Relaxed structures from a DFT study of these cases:
- a top Hf atom (originally bonded to 4 O and 3 Cl) carrying 1 TMEDA (TMEDA = tetramethylethylenediamine) on chlorinated monoclinic HfO2(-111), with 9.2 Cl per nm²
- the reaction Hf* + TMEDA(g) → Hf(TMEDA)* (TMEDA = tetramethylethylenediamine) at a top Hf atom (originally bonded to 4 O and 3 Cl) on chlorinated monoclinic HfO2(-111), with 9.2 Cl per nm²
- the reaction Hf(TMEDA)* + 4 Cl* → Hf vacancy + HfCl4(TMEDA)(g) (TMEDA = tetramethylethylenediamine) at a top Hf atom (originally bonded to 4 O and 3 Cl) on chlorinated monoclinic HfO2(-111), with 9.2 Cl per nm²
- the reaction Hf* + 4 Cl* → Hf vacancy + HfCl4(g) at a top Hf atom (originally bonded to 4 O and 3 Cl) on chlorinated monoclinic HfO2(-111), with 9.2 Cl per nm²
- the reaction Hf* + 4 Cl* + TMEDA(g) → Hf vacancy + HfCl4(TMEDA)(g) (TMEDA = tetramethylethylenediamine) at a top Hf atom (originally bonded to 4 O and 3 Cl) on chlorinated monoclinic HfO2(-111), with 9.2 Cl per nm²

They can include metastable forms and reference structures, such as a clean host or a free molecule. Learned potentials proposed many of the starting structures, and made any amorphous part.

A slab (C6Cl24H16Hf36N2O60), relaxed in r2SCAN+rVV10 with the first 42 atoms held:
144
Lattice="11.8704 0 0 -4.9449 11.0328 0 0 0 30" pbc="T T F"
Cl 4.511 2.11 6
Cl -1.092 5.788 6.001
Cl 5.171 9.465 6
Cl -0.351 2.509 6.469
Cl 5.913 6.187 6.468
Cl 0.31 9.863 6.469
Cl 7.944 3.608 6.684
Cl 2.34 7.286 6.684
Cl -3.265 10.963 6.684
Cl 7.888 0.628 6.99
Cl 2.283 4.305 6.99
Cl -3.322 7.982 6.99
O 10.39 0.469 8.192
Hf 9.594 2.335 8.177
O 4.785 4.146 8.191
Hf 3.989 6.012 8.177
O -0.821 7.824 8.192
Hf -1.616 9.69 8.177
Hf 3.752 2.41 8.281
Hf -1.853 6.087 8.281
Hf 4.413 9.765 8.281
O 4.139 0.48 8.472
O -1.466 4.158 8.473
O 4.799 7.835 8.473
Hf 6.124 0.074 8.667
Hf 0.519 3.752 8.666
Hf 6.784 7.429 8.666
O 1.78 2.051 8.759
O 8.045 5.729 8.76
O 2.44 9.406 8.759
Hf 0.452 0.42 8.874
Hf 6.717 4.098 8.874
Hf 1.112 7.775 8.874
O 5.896 2.092 9.122
O 0.29 5.77 9.121
O 6.556 9.447 9.121
O -0.585 2.196 9.509
O 5.681 5.873 9.509
O 0.076 9.551 9.509
O 8.383 2.891 9.671
O 2.777 6.569 9.671
O -2.828 10.246 9.671
O 3.763 2.925 10.358
O -1.873 6.582 10.409
O 4.446 10.295 10.386
O 6.617 0.192 10.734
O 0.998 3.856 10.727
O 7.285 7.55 10.75
O 0.234 0.274 10.994
O 6.49 3.982 10.964
O 0.881 7.646 10.995
Hf 5.467 2.004 11.224
Hf -0.169 5.697 11.244
Hf 6.1 9.375 11.279
O 4.844 7.761 11.391
O 4.204 0.399 11.486
O -1.408 4.093 11.53
Hf -0.276 2.286 11.619
Hf 5.978 5.968 11.574
Hf 8.501 3.507 11.737
Hf 2.915 7.194 11.723
Hf 0.387 9.65 11.657
Hf -2.677 10.803 11.697
O -1.558 9.025 11.83
Hf 8.385 0.112 11.943
O 9.671 1.708 11.871
Hf 2.785 3.769 11.921
O 4.067 5.366 11.873
Hf -2.838 7.42 12.006
O 1.786 1.806 12.298
O 2.453 9.215 12.269
O 7.943 5.517 12.386
O 7.227 1.984 12.452
O 1.587 5.579 12.466
O -3.964 9.261 12.573
O 4.495 2.841 12.786
O -1.093 6.571 12.876
O 5.158 10.184 12.887
O -0.156 2.715 13.631
O 0.466 10.036 13.662
O 3.048 7.246 13.767
O -2.293 10.934 13.826
O 8.867 3.596 13.896
O 8.015 0.089 14.015
O 2.528 3.733 14.042
Cl 5.841 6.834 13.951
O -3.179 7.325 14.183
Hf 1.536 1.665 14.416
Hf 2.249 9.046 14.462
O 0.26 0.094 14.561
O 6.46 3.86 14.565
Hf 1.944 5.714 14.562
Hf 7.628 2.008 14.702
Hf 4.557 3.139 14.724
Hf 7.813 5.395 14.689
Hf -3.427 9.366 14.714
Hf -1.061 6.88 14.841
Hf 5.108 10.668 14.841
O 5.679 1.416 14.915
O 0.097 5.057 14.853
O 0.895 7.484 14.933
Hf -1.274 3.505 15.093
O -1.476 8.87 15.127
Hf -0.639 10.882 15.18
O 9.699 1.58 15.257
O 3.308 1.718 15.441
O 3.853 9.299 15.536
O -2.218 5.306 15.582
Cl 3.896 5.162 16.132
Cl 6.554 9.007 16.29
Cl 0.469 2.564 16.64
Cl 1.096 9.991 16.702
Cl 7.078 5.911 16.911
Cl -2.58 10.581 16.938
Cl 7.659 2.528 17.076
Cl 1.116 6.132 17.689
H 3.688 7.192 17.861
H 2.832 8.699 18.189
H 2.457 3.95 18.255
C 3.622 8.039 18.535
H 4.576 8.575 18.522
H 4.203 5.365 18.696
H 3.424 2.852 19.274
C 2.597 3.57 19.261
H 1.683 3.075 19.582
C 4.192 5.298 19.782
N 3.319 7.604 19.924
Cl 0.021 8.476 19.895
H 5.019 4.639 20.07
H 5.363 7.063 20.123
N 2.896 4.69 20.188
Hf 1.188 6.449 20.159
Cl -0.442 4.766 20.43
C 4.376 6.667 20.391
H 2.633 9.537 20.41
H 4.378 9.282 20.656
C 3.384 8.832 20.758
H 3.74 3.248 21.482
C 3.038 4.086 21.538
H 4.315 6.621 21.48
H 3.192 8.587 21.798
H 2.067 3.727 21.873
H 3.397 4.82 22.252
Cl 1.525 6.725 22.501

A molecule (C6Cl4H16HfN2), relaxed in r2SCAN+rVV10:
29
C6Cl4H16HfN2
Hf 1.841 -0.264 0.303
Cl 2.075 0.88 -1.807
Cl 1.077 -1.331 2.327
Cl 3.29 1.185 1.463
Cl 3.128 -2.104 -0.406
N -0.156 -1.332 -0.673
C -0.162 -1.326 -2.156
C -0.304 -2.751 -0.268
C -1.325 -0.574 -0.163
C -1.099 0.92 -0.236
N 0.01 1.353 0.649
C -0.463 1.415 2.053
C 0.391 2.739 0.282
H 0.741 -1.817 -2.515
H -1.043 -1.867 -2.517
H -0.167 -0.312 -2.54
H 0.539 -3.319 -0.654
H -1.235 -3.153 -0.681
H -0.315 -2.828 0.815
H -1.487 -0.884 0.87
H -2.221 -0.845 -0.736
H -2.02 1.451 0.038
H -0.837 1.217 -1.253
H 0.379 1.657 2.699
H -1.23 2.192 2.142
H -0.865 0.459 2.37
H -0.476 3.398 0.399
H 1.191 3.072 0.939
H 0.743 2.766 -0.744
